Relaxed structures from a DFT study of Zr(NMe2)4 adsorbed on fluorinated wurtzite ZnO(10-10), with 11.9 F per nm²

They can include metastable forms and reference structures, such as a clean host or a free molecule. Learned potentials proposed many of the starting structures, and made any amorphous part.

A slab (C8F48H24N4O72Zn96Zr), relaxed in r2SCAN+rVV10 with the first 108 atoms held:
253
Lattice="13.9097 0 0 -5.8234 14.46 0 0 0 37" pbc="T T F"
F 13.657 0.016 5
F 5.731 2.426 5
F 11.716 4.836 5
F 3.79 7.246 5
F 9.775 9.656 5
F 1.849 12.066 5
F 2.727 1.533 5.566
F 8.711 3.943 5.566
F 0.785 6.353 5.566
F 6.77 8.763 5.566
F -1.156 11.173 5.566
F 4.829 13.583 5.566
Zn 1.245 0.408 6.164
Zn 7.229 2.818 6.164
Zn -0.696 5.228 6.164
Zn 5.288 7.638 6.164
Zn -2.637 10.048 6.164
Zn 3.347 12.458 6.164
Zn 4.421 1.987 6.353
Zn 10.405 4.397 6.353
Zn 2.48 6.807 6.353
Zn 8.464 9.217 6.353
Zn 0.539 11.627 6.353
Zn 6.523 14.037 6.353
O 8.132 1.248 6.753
O 0.207 3.658 6.753
O 6.191 6.068 6.753
O -1.734 8.478 6.753
O 4.25 10.888 6.753
O -3.675 13.298 6.753
F 5.126 0.111 6.923
F 11.11 2.521 6.923
F 3.185 4.931 6.923
F 9.169 7.341 6.923
F 1.244 9.751 6.923
F 7.228 12.161 6.923
Zn 7.046 0.009 7.645
O 13.606 0.582 7.563
Zn -0.88 2.418 7.645
O 5.681 2.992 7.563
Zn 5.105 4.829 7.645
O 11.665 5.402 7.563
Zn -2.821 7.239 7.645
O 3.74 7.812 7.563
Zn 3.163 9.649 7.645
O 9.724 10.222 7.563
Zn -4.762 12.059 7.645
O 1.798 12.632 7.563
Zn 9.713 1.339 7.679
Zn 1.788 3.749 7.679
Zn 7.772 6.159 7.679
Zn -0.153 8.569 7.679
Zn 5.831 10.979 7.679
Zn -2.094 13.389 7.679
F 2.922 2.118 7.988
F 8.906 4.528 7.988
F 0.981 6.938 7.988
F 6.965 9.348 7.988
F -0.961 11.758 7.988
F 5.024 14.168 7.988
Zn 13.888 0.024 9.412
Zn 5.962 2.434 9.412
Zn 11.947 4.844 9.412
Zn 4.021 7.254 9.412
Zn 10.005 9.664 9.412
Zn 2.08 12.074 9.412
O 6.696 0.603 9.505
O 12.681 3.013 9.505
O 4.755 5.423 9.505
O 10.739 7.833 9.505
O 2.814 10.243 9.505
O 8.798 12.653 9.505
O 9.691 1.833 9.573
O 1.766 4.242 9.573
O 7.75 6.652 9.573
O -0.175 9.062 9.573
O 5.809 11.473 9.573
O -2.116 13.883 9.573
Zn 3 1.22 9.766
Zn 8.985 3.63 9.766
Zn 1.059 6.04 9.766
Zn 7.043 8.45 9.766
Zn -0.882 10.86 9.766
Zn 5.102 13.27 9.766
Zn 8.406 0.615 10.447
Zn 11.454 1.827 10.44
Zn 0.481 3.025 10.447
Zn 3.529 4.237 10.44
Zn 6.465 5.435 10.447
Zn 9.513 6.647 10.44
Zn -1.46 7.845 10.447
Zn 1.588 9.057 10.44
Zn 4.524 10.255 10.447
Zn 7.572 11.467 10.44
Zn -3.401 12.665 10.447
Zn -0.353 13.877 10.44
O 12.227 0.025 10.519
O 1.209 1.193 10.48
O 4.302 2.435 10.519
O 7.193 3.603 10.48
O 10.286 4.845 10.519
O -0.732 6.013 10.48
O 2.361 7.255 10.519
O 5.252 8.423 10.48
O 8.345 9.665 10.519
O -2.673 10.833 10.48
O 0.42 12.075 10.519
O 3.311 13.243 10.48
Zn 1.441 0.587 12.346
O 8.147 1.174 12.327
O 11.224 2.436 12.291
Zn 7.414 3.006 12.339
O 0.222 3.603 12.337
O 3.318 4.845 12.299
Zn -0.509 5.433 12.346
O 6.199 5.989 12.316
O 9.257 7.229 12.291
Zn 5.494 7.825 12.346
O 1.39 9.637 12.323
O 4.293 10.822 12.344
O 7.389 12.052 12.316
Zn 3.543 12.651 12.348
O -3.635 13.226 12.343
O -0.542 14.457 12.318
Zn 4.544 1.814 12.371
Zn 10.519 4.264 12.383
Zn 2.589 6.664 12.381
O -1.713 8.411 12.364
Zn 8.591 9.079 12.385
Zn -2.465 10.257 12.355
Zn 0.652 11.467 12.373
Zn 6.64 13.862 12.375
Zn 9.948 1.2 13.037
Zn 2.033 3.591 13.007
Zn 7.982 6.026 13.091
Zn 0.073 8.454 13.107
Zn 6.09 10.834 13.064
Zn -1.857 13.274 13.092
O 2.754 1.803 13.193
O 8.728 4.221 13.199
O 6.801 9.032 13.223
O -1.136 11.462 13.207
O 4.853 13.863 13.213
O 13.67 0.59 13.318
O 5.737 3.003 13.335
O 0.791 6.637 13.269
O 3.81 7.831 13.334
O -4.131 10.273 13.348
O 1.865 12.639 13.337
Zn 6.942 0.009 13.418
Zn 12.899 2.393 13.365
Zn 4.985 4.828 13.397
O -2.172 5.457 13.366
Zn 10.915 7.256 13.401
Zn 3.067 9.653 13.408
Zn 9.036 12.095 13.452
F 2.044 4.348 14.836
F 6.001 11.749 14.838
F 9.652 1.898 14.856
F 7.445 6.639 14.895
F 0.063 9.368 14.898
F -2.009 14.2 14.866
Zn 2.735 1.46 15.124
Zn 8.731 3.66 15.062
Zn 0.943 6.014 15.081
O 10.237 7.744 15.115
Zn 6.891 8.56 15.121
Zn -1.113 10.974 15.096
Zn 4.878 13.415 15.113
Zn 0.111 0.172 15.232
Zn 6.092 2.428 15.194
O 12.475 2.886 15.165
Zn -1.86 4.768 15.162
O 4.769 5.381 15.244
Zn 4.253 7.227 15.171
Zn -3.773 9.608 15.227
Zn 2.209 12.048 15.193
O 6.657 0.579 15.262
O 2.816 10.212 15.269
O 8.759 12.77 15.275
F 10.169 4.757 15.841
F 2.312 7.212 15.848
F 8.166 9.856 15.877
F 0.272 12.169 15.865
F 12.108 0.06 15.974
O 1.119 1.552 16.003
F 4.203 2.497 15.958
O -2.707 10.929 16.005
O 7.212 3.63 16.093
O 5.298 8.496 16.063
O 3.312 13.282 16.071
O -0.339 5.282 16.236
Zn 1.626 9.097 16.403
Zn 11.426 1.975 16.52
Zn 0.285 3.22 16.542
Zn 3.632 4.428 16.54
Zn 6.449 5.322 16.544
Zn 9.68 6.654 16.536
Zn 7.496 11.714 16.45
Zn -0.414 14.048 16.457
Zn 8.251 0.426 16.609
Zn 4.394 10.068 16.618
Zn -3.594 12.511 16.58
F 0.136 8.221 17.224
F 9.771 1.47 17.324
F 5.816 11.23 17.283
F -2.072 13.53 17.289
F 1.978 4.056 17.38
F 8.008 6.291 17.354
F 11.258 6.442 17.641
Zn -0.699 6.446 17.723
F 12.727 2.703 17.784
F 4.993 4.993 17.816
F 2.926 9.522 17.807
F 8.853 12.069 17.808
F 0.939 14.434 17.806
H 10.31 8.73 17.884
H -2.001 9.416 18.135
H 0.963 11.033 18.301
H -0.803 11.137 18.513
C -2.988 9.304 18.603
H -3.441 10.299 18.69
C 0.151 11.1 19.042
H 1.72 7.38 19.212
H 1.738 5.606 19.253
N -0.173 6.5 19.6
H 0.283 12.059 19.558
C 1.304 6.502 19.71
H 9.16 7.611 19.723
H -0.316 4.374 19.773
N -2.909 8.62 19.876
H 2.31 9.859 19.982
N 0.197 9.986 19.962
H -1.796 5.258 20.157
C -0.707 5.282 20.246
C 9.686 8.309 20.391
Zr -0.984 8.423 20.478
H 9.07 9.214 20.471
C 1.465 9.919 20.677
H 1.61 6.517 20.765
H -0.433 5.252 21.307
H 1.507 9.026 21.316
H 1.608 10.79 21.331
H 9.748 7.855 21.38
H -2.431 6.639 22.099
N -0.948 8.09 22.487
C -1.905 7.098 22.943
H 0.443 9.467 23.249
H -1.414 6.285 23.496
H -2.665 7.54 23.601
C -0.231 8.684 23.595
H 0.362 7.935 24.139
H -0.926 9.135 24.316

The free adsorbate (C8H24N4Zr), relaxed in r2SCAN+rVV10:
37
C8H24N4Zr
Zr -0.013 -0.052 -0.053
C 1.042 1.237 2.523
N -0.032 0.451 1.956
C -1.01 0.083 2.953
H 0.681 2.191 2.937
H 1.554 0.703 3.34
H 1.796 1.47 1.764
H -0.562 -0.506 3.769
H -1.806 -0.522 2.512
H -1.478 0.967 3.414
C 2.504 -1.542 0.243
N 1.924 -0.49 -0.567
C 2.872 0.088 -1.487
H 3.36 -1.184 0.837
H 1.766 -1.94 0.952
H 2.855 -2.387 -0.368
H 2.398 0.881 -2.068
H 3.263 -0.661 -2.192
H 3.74 0.519 -0.964
C -2.65 -1.326 -0.229
N -1.253 -1.643 -0.432
C -1.046 -3.002 -0.87
H -2.771 -0.277 0.079
H -3.111 -1.947 0.554
H -3.242 -1.457 -1.147
H 0.019 -3.196 -1.014
H -1.428 -3.729 -0.138
H -1.556 -3.205 -1.823
C -1.412 1.514 -2.363
N -0.58 1.576 -1.181
C -0.287 2.939 -0.797
H -1.634 0.476 -2.624
H -2.37 2.038 -2.218
H -0.919 1.978 -3.23
H 0.331 2.965 0.105
H 0.257 3.476 -1.589
H -1.203 3.513 -0.585
